Relaxed crystal structures

FeAu3In20Se32 (C2), relaxed in r2SCAN+rVV10:
{"group": "C2", "cell": {"a": 16.351, "b": 23.477, "c": 11.571, "beta": 134.94}, "sites": [["Fe", "2a", 0, 0, 0], ["Au", "2a", 0, 0.4594, 0], ["Au", "2b", 0, 0.0431, 0.5], ["Au", "2b", 0, 0.4584, 0.5], ["In", "4c", 0.0004, 0.62, 0.7508], ["In", "4c", 0.0008, 0.1217, 0.2498], ["In", "4c", 0.0009, 0.3776, 0.7516], ["In", "4c", 0.0039, 0.8784, 0.7517], ["In", "4c", 0.245, 0.6211, 0.2433], ["In", "4c", 0.2467, 0.8784, 0.7487], ["In", "4c", 0.2477, 0.6209, 0.7446], ["In", "4c", 0.2491, 0.249, 0.9999], ["In", "4c", 0.2494, 0.7496, 0.4984], ["In", "4c", 0.2496, 0.878, 0.2476], ["Se", "4c", 0.1112, 0.6936, 0.2244], ["Se", "4c", 0.1123, 0.8065, 0.498], ["Se", "4c", 0.1127, 0.1921, 0.7252], ["Se", "4c", 0.1134, 0.194, 0.2257], ["Se", "4c", 0.1126, 0.3064, 0.0017], ["Se", "4c", 0.1126, 0.307, 0.5013], ["Se", "4c", 0.1131, 0.8058, 0.9994], ["Se", "4c", 0.1139, 0.6925, 0.7272], ["Se", "4c", 0.1266, 0.9444, 0.2538], ["Se", "4c", 0.1277, 0.0549, 0.0007], ["Se", "4c", 0.1278, 0.5554, 0.4988], ["Se", "4c", 0.1304, 0.555, 0.9994], ["Se", "4c", 0.1298, 0.9449, 0.7587], ["Se", "4c", 0.1473, 0.4449, 0.7964], ["Se", "4c", 0.1477, 0.4433, 0.2955], ["Se", "4c", 0.149, 0.0562, 0.5016]]}

AuIn5Se8 (Cmm2), no spin, relaxed in r2SCAN+rVV10:
{"group": "Cmm2", "cell": {"a": 8.155, "b": 8.233, "c": 11.665}, "sites": [["Au", "2a", 0, 0, 0], ["In", "2b", 0, 0.5, 0.429], ["In", "4c", 0.25, 0.25, 0.17], ["In", "4c", 0.25, 0.25, 0.6854], ["Se", "4d", 0.2238, 0, 0.3125], ["Se", "4d", 0.2553, 0, 0.8134], ["Se", "4e", 0, 0.2264, 0.5383], ["Se", "4e", 0, 0.2933, 0.0355]]}

Au3In20MoSe32 (Cm), relaxed in r2SCAN+rVV10:
{"group": "Cm", "cell": {"a": 16.431, "b": 16.365, "c": 14.15, "beta": 124.64}, "sites": [["Au", "2a", 0, 0, 0], ["Au", "4b", 0.1613, 0.2474, 0.8308], ["In", "2a", 0.4508, 0, 0.4185], ["In", "2a", 0.9495, 0, 0.4116], ["In", "4b", 0.1995, 0.1246, 0.6658], ["In", "4b", 0.2, 0.3758, 0.1517], ["In", "4b", 0.1998, 0.3784, 0.6694], ["In", "4b", 0.2026, 0.2498, 0.4129], ["In", "4b", 0.2036, 0.1249, 0.1561], ["In", "4b", 0.4459, 0.1228, 0.1536], ["In", "4b", 0.4481, 0.3738, 0.159], ["In", "4b", 0.4497, 0.3788, 0.6685], ["In", "4b", 0.4525, 0.1165, 0.6891], ["Mo", "2a", 0.4419, 0, 0.8661], ["Se", "2a", 0.0316, 0, 0.802], ["Se", "2a", 0.0331, 0, 0.3009], ["Se", "2a", 0.2575, 0, 0.2996], ["Se", "2a", 0.2579, 0, 0.8029], ["Se", "2a", 0.5306, 0, 0.3023], ["Se", "2a", 0.5757, 0, 0.8222], ["Se", "2a", 0.7572, 0, 0.2976], ["Se", "2a", 0.7824, 0, 0.8023], ["Se", "4b", 0.0012, 0.2468, 0.8039], ["Se", "4b", 0.0052, 0.1378, 0.5248], ["Se", "4b", 0.0049, 0.365, 0.5378], ["Se", "4b", 0.0082, 0.376, 0.0207], ["Se", "4b", 0.0103, 0.2532, 0.3014], ["Se", "4b", 0.0128, 0.1478, 0.0304], ["Se", "4b", 0.2546, 0.3876, 0.5235], ["Se", "4b", 0.2566, 0.1111, 0.5247], ["Se", "4b", 0.2586, 0.1204, 0.0214], ["Se", "4b", 0.2612, 0.377, 0.0229], ["Se", "4b", 0.2828, 0.2516, 0.2988], ["Se", "4b", 0.2909, 0.25, 0.7965]]}

Au3In20NbSe32 (Cm), relaxed in r2SCAN+rVV10:
{"group": "Cm", "cell": {"a": 16.375, "b": 16.515, "c": 14.293, "beta": 124.63}, "sites": [["Au", "2a", 0, 0, 0], ["Au", "4b", 0.2478, 0.2498, 0.9971], ["In", "2a", 0.0377, 0, 0.5731], ["In", "2a", 0.5387, 0, 0.5721], ["In", "4b", 0.0352, 0.1252, 0.3153], ["In", "4b", 0.0347, 0.3703, 0.3166], ["In", "4b", 0.0398, 0.1237, 0.8313], ["In", "4b", 0.0413, 0.3753, 0.8276], ["In", "4b", 0.2826, 0.124, 0.3149], ["In", "4b", 0.2859, 0.2499, 0.5736], ["In", "4b", 0.2871, 0.1264, 0.8278], ["In", "4b", 0.2916, 0.3655, 0.3266], ["In", "4b", 0.2923, 0.3763, 0.8311], ["Nb", "2a", 0.5608, 0, 0.0881], ["Se", "2a", 0.2254, 0, 0.1868], ["Se", "2a", 0.2313, 0, 0.6887], ["Se", "2a", 0.4574, 0, 0.6861], ["Se", "2a", 0.4666, 0, 0.1844], ["Se", "2a", 0.7337, 0, 0.6883], ["Se", "2a", 0.7499, 0, 0.2079], ["Se", "2a", 0.9562, 0, 0.6876], ["Se", "2a", 0.9684, 0, 0.1884], ["Se", "4b", 0.2054, 0.2539, 0.6879], ["Se", "4b", 0.2156, 0.2493, 0.1874], ["Se", "4b", 0.231, 0.1035, 0.9649], ["Se", "4b", 0.2312, 0.3868, 0.4616], ["Se", "4b", 0.2318, 0.1139, 0.4619], ["Se", "4b", 0.2328, 0.3961, 0.9644], ["Se", "4b", 0.4707, 0.2512, 0.185], ["Se", "4b", 0.4803, 0.1356, 0.4593], ["Se", "4b", 0.481, 0.2508, 0.6895], ["Se", "4b", 0.4828, 0.3529, 0.9661], ["Se", "4b", 0.4837, 0.1265, 0.9657], ["Se", "4b", 0.4868, 0.3618, 0.4653]]}

Au3In20VSe32 (Cm), relaxed in r2SCAN+rVV10:
{"group": "Cm", "cell": {"a": 16.417, "b": 16.444, "c": 14.293, "beta": 124.73}, "sites": [["Au", "2a", 0, 0, 0], ["Au", "4b", 0.1641, 0.25, 0.8373], ["In", "2a", 0.4566, 0, 0.4155], ["In", "2a", 0.9543, 0, 0.4157], ["In", "4b", 0.2027, 0.1277, 0.1591], ["In", "4b", 0.2044, 0.249, 0.4167], ["In", "4b", 0.2053, 0.1243, 0.6702], ["In", "4b", 0.206, 0.3678, 0.1654], ["In", "4b", 0.2129, 0.376, 0.6751], ["In", "4b", 0.4521, 0.3716, 0.1586], ["In", "4b", 0.4527, 0.1289, 0.1575], ["In", "4b", 0.4542, 0.3759, 0.6736], ["In", "4b", 0.4572, 0.1243, 0.6706], ["V", "2a", 0.4696, 0, 0.9247], ["Se", "2a", 0.1478, 0, 0.5268], ["Se", "2a", 0.1626, 0, 0.0315], ["Se", "2a", 0.3731, 0, 0.5266], ["Se", "2a", 0.3831, 0, 0.026], ["Se", "2a", 0.6499, 0, 0.5295], ["Se", "2a", 0.6566, 0, 0.0422], ["Se", "2a", 0.8684, 0, 0.0311], ["Se", "2a", 0.8727, 0, 0.5281], ["Se", "4b", 0.1252, 0.2511, 0.5326], ["Se", "4b", 0.1306, 0.25, 0.0269], ["Se", "4b", 0.1465, 0.1036, 0.8029], ["Se", "4b", 0.1479, 0.1128, 0.3014], ["Se", "4b", 0.1484, 0.3862, 0.3035], ["Se", "4b", 0.1481, 0.3964, 0.8037], ["Se", "4b", 0.3878, 0.2504, 0.0246], ["Se", "4b", 0.3979, 0.127, 0.8053], ["Se", "4b", 0.3988, 0.25, 0.5318], ["Se", "4b", 0.4, 0.1364, 0.3019], ["Se", "4b", 0.4004, 0.3666, 0.8083], ["Se", "4b", 0.4016, 0.3619, 0.3063]]}

Au3In20TiSe32 (Fmm2), relaxed in r2SCAN+rVV10:
{"group": "Fmm2", "cell": {"a": 16.389, "b": 16.474, "c": 23.564}, "sites": [["Au", "4a", 0, 0, 0], ["Au", "8b", 0.25, 0.25, 0.0822], ["In", "8c", 0, 0.2487, 0.7921], ["In", "8d", 0.2489, 0, 0.2928], ["In", "16e", 0.1209, 0.1238, 0.1634], ["In", "16e", 0.1251, 0.1279, 0.921], ["In", "16e", 0.1247, 0.1311, 0.4191], ["In", "16e", 0.1265, 0.1249, 0.6659], ["Ti", "4a", 0, 0, 0.541], ["Se", "8c", 0, 0.1126, 0.8496], ["Se", "8c", 0, 0.1142, 0.3481], ["Se", "8c", 0, 0.1314, 0.5987], ["Se", "8c", 0, 0.1318, 0.0963], ["Se", "8d", 0.112, 0, 0.236], ["Se", "8d", 0.1127, 0, 0.7369], ["Se", "8d", 0.1304, 0, 0.4821], ["Se", "8d", 0.1473, 0, 0.9845], ["Se", "16e", 0.121, 0.2497, 0.9872], ["Se", "16e", 0.1372, 0.2488, 0.2344], ["Se", "16e", 0.2493, 0.1038, 0.0988], ["Se", "16e", 0.2499, 0.1373, 0.8482]]}

MnAu3In20Se32 (Fmm2), relaxed in r2SCAN+rVV10:
{"group": "Fmm2", "cell": {"a": 16.361, "b": 16.492, "c": 23.404}, "sites": [["Mn", "4a", 0, 0, 0], ["Au", "4a", 0, 0, 0.4614], ["Au", "8b", 0.25, 0.25, 0.4619], ["In", "8c", 0, 0.2489, 0.7477], ["In", "8d", 0.2489, 0, 0.2471], ["In", "16e", 0.1239, 0.1245, 0.3771], ["In", "16e", 0.1244, 0.1248, 0.6183], ["In", "16e", 0.1248, 0.1296, 0.1204], ["In", "16e", 0.1268, 0.1241, 0.8758], ["Se", "8c", 0, 0.1134, 0.1924], ["Se", "8c", 0, 0.113, 0.6916], ["Se", "8c", 0, 0.1317, 0.9427], ["Se", "8c", 0, 0.1471, 0.4447], ["Se", "8d", 0.1116, 0, 0.3054], ["Se", "8d", 0.1129, 0, 0.8043], ["Se", "8d", 0.1297, 0, 0.5544], ["Se", "8d", 0.1315, 0, 0.0568], ["Se", "16e", 0.1211, 0.2495, 0.5538], ["Se", "16e", 0.1372, 0.2498, 0.8063], ["Se", "16e", 0.2495, 0.1037, 0.4439], ["Se", "16e", 0.2496, 0.1367, 0.6917]]}

Au3In20CrSe32 (Fmm2), relaxed in r2SCAN+rVV10:
{"group": "Fmm2", "cell": {"a": 16.355, "b": 16.426, "c": 23.477}, "sites": [["Au", "4a", 0, 0, 0], ["Au", "8b", 0.25, 0.25, 0.085], ["In", "8c", 0, 0.2499, 0.7942], ["In", "8d", 0.2499, 0, 0.7943], ["In", "16e", 0.1212, 0.1241, 0.1655], ["In", "16e", 0.1236, 0.1252, 0.6667], ["In", "16e", 0.1251, 0.1283, 0.4221], ["In", "16e", 0.1255, 0.1286, 0.9223], ["Cr", "4a", 0, 0, 0.5444], ["Se", "8c", 0, 0.1131, 0.8509], ["Se", "8c", 0, 0.1136, 0.3504], ["Se", "8c", 0, 0.1294, 0.0984], ["Se", "8c", 0, 0.1346, 0.5992], ["Se", "8d", 0.1124, 0, 0.2383], ["Se", "8d", 0.1116, 0, 0.7381], ["Se", "8d", 0.1315, 0, 0.4855], ["Se", "8d", 0.1478, 0, 0.9856], ["Se", "16e", 0.1212, 0.2499, 0.4888], ["Se", "16e", 0.1372, 0.249, 0.2369], ["Se", "16e", 0.25, 0.1034, 0.1013], ["Se", "16e", 0.25, 0.1375, 0.3493]]}

AuIn5Se8 (P-42m), relaxed in r2SCANh:
{"group": "P-42m", "cell": {"a": 5.83, "c": 11.8}, "sites": [["Au", "1a", 0, 0, 0], ["In", "1b", 0.5, 0.5, 0.5], ["In", "4m", 0, 0.5, 0.2446], ["Se", "4n", 0.229, 0.229, 0.3863], ["Se", "4n", 0.2707, 0.2707, 0.8835]]}
